Relaxed surfaces of TeSBi4Se4 (R-3m)

Miller indices refer to the conventional cell with roughly a = 4.2 Å, c = 58.1 Å. A slab's termination, or an adsorbate's site, needn't be the most stable one. Unless it was free, the lattice is the bulk crystal's, which may come from another functional.

A (0001) slab (4 Bi, 1 S, 4 Se and 1 Te atoms), relaxed in r2SCAN+rVV10 with the first 4 atoms held:
10
Lattice="4.1625 0 0 -2.0813 3.6048 0 0 0 31.3042" pbc="T T F"
Bi 0 0 13.067
Se 0 2.403 14.606
Se 2.081 1.202 17.397
Bi 0 0 18.943
Se 0 0 7.237
Bi 0 2.403 8.773
Te 2.081 1.202 10.922
S 0 2.403 20.731
Bi 2.081 1.202 22.53
Se 0 0 24.07

A (1 0 -1 10) slab (16 Bi, 4 S, 16 Se and 4 Te atoms), relaxed in r2SCAN+rVV10:
40
Lattice="4.1625 0 0 0 23.0203 0 0 0 24.2985" pbc="T T F"
Te 2.081 21.234 7.218
Se 2.081 16.676 7.301
Se 0 5.512 7.377
Bi 0 18.424 7.424
Bi 2.081 7.268 7.501
Bi 0 0.495 7.655
S 0 9.768 7.675
Se 2.081 2.591 7.809
Bi 2.081 11.72 7.829
Se 0 13.79 7.957
Se 0 18.692 10.179
Se 2.081 7.408 10.265
Bi 2.081 20.651 10.276
Bi 0 9.343 10.383
S 2.081 11.534 10.412
Bi 2.081 2.736 10.521
Te 0 0.126 10.551
Bi 0 13.85 10.654
Se 2.081 15.701 10.921
Se 0 4.546 11.046
Se 2.081 20.356 13.252
Se 0 9.201 13.377
Bi 2.081 11.052 13.644
Te 2.081 1.755 13.747
Bi 0 22.166 13.778
S 0 13.368 13.886
Bi 2.081 15.559 13.915
Bi 0 4.251 14.023
Se 0 17.494 14.033
Se 2.081 6.21 14.119
Se 2.081 11.112 16.341
Bi 0 13.182 16.47
Se 0 22.311 16.49
Bi 2.081 1.387 16.644
S 2.081 15.134 16.624
Bi 0 17.634 16.797
Bi 2.081 6.478 16.875
Se 2.081 19.39 16.922
Se 0 8.226 16.998
Te 0 3.668 17.08

A (10-14) slab (16 Bi, 4 S, 16 Se and 4 Te atoms), relaxed in r2SCAN+rVV10:
40
Lattice="4.1625 0 0 0 20.215 0 0 0 28.0453" pbc="T T F"
Se 0 6.299 7.177
Se 0 15.693 7.411
Bi 2.081 7.906 7.89
Bi 2.081 17.354 8.018
Te 0 20.143 8.554
S 0 10.274 8.835
Bi 2.081 2.059 9.563
Bi 2.081 12.103 9.585
Se 0 4.037 10.271
Se 2.081 7.155 10.547
Se 0 13.951 10.552
Se 2.081 16.937 10.74
Bi 0 8.984 11.251
Bi 0 18.805 11.334
S 2.081 11.021 11.931
Te 2.081 0.927 12.253
Bi 0 3.455 12.924
Bi 0 13.033 13.075
Se 2.081 5.08 13.874
Se 2.081 14.71 13.911
Se 0 8.076 14.134
Se 0 17.706 14.171
Bi 2.081 9.754 14.97
Bi 2.081 19.331 15.121
Te 0 1.644 15.793
S 0 11.765 16.115
Bi 2.081 3.981 16.711
Bi 2.081 13.802 16.794
Se 0 5.849 17.305
Se 2.081 8.835 17.494
Se 0 15.631 17.499
Se 2.081 18.749 17.774
Bi 0 0.512 18.482
Bi 0 10.683 18.46
S 2.081 12.513 19.21
Te 2.081 2.643 19.491
Bi 0 5.432 20.027
Bi 0 14.88 20.155
Se 2.081 7.094 20.635
Se 2.081 16.487 20.868
